Relaxed structures: Im-3m Mo(100) on I41/amd WB(001)

1 cell of Mo(100) on 1 of WB(001), with [010] along [010]; the film is strained by −0.8% and −0.8% in the plane and +0.6% along its normal. The learned potential PET-MAD placed the film on the substrate, for up to three pairs of terminations. DFT then relaxed up to 6 Å on each side of the interface, with the rest of the substrate held and the rest of the film rigid, and the same atoms of each slab alone.

The interface (B6Mo8W6), relaxed in r2SCAN+rVV10:
20
Lattice="3.1234 0 0 0 3.1234 0 0 0 38.4" pbc="T T F"
B 1.561 3.122 7.215
W 3.123 1.559 7.701
W 1.561 3.121 9.52
B 3.121 1.56 10.153
B 1.561 1.56 11.24
W 3.121 3.122 11.936
W 1.56 1.561 13.713
B 3.122 3.122 14.408
B 3.121 1.561 15.457
W 1.56 3.122 16.152
W 3.121 1.561 17.937
B 1.559 3.123 18.523
Mo 3.122 3.123 20.295
Mo 1.558 1.561 21.867
Mo 3.119 0 23.432
Mo 1.558 1.561 24.997
Mo 3.119 0 26.597
Mo 1.559 1.562 28.141
Mo 3.122 3.123 29.808
Mo 1.567 1.565 31.181

The strained slab of Im-3m Mo(100) alone (Mo8), relaxed in r2SCAN+rVV10:
8
Lattice="3.1234 0 0 0 3.1234 0 0 0 24" pbc="T T F"
Mo 3.12 0.004 6.668
Mo 1.554 1.565 8.041
Mo 3.116 0.003 9.677
Mo 1.553 1.565 11.2
Mo 3.114 0.003 12.802
Mo 1.554 1.566 14.345
Mo 3.117 0.003 16.013
Mo 1.562 1.569 17.386
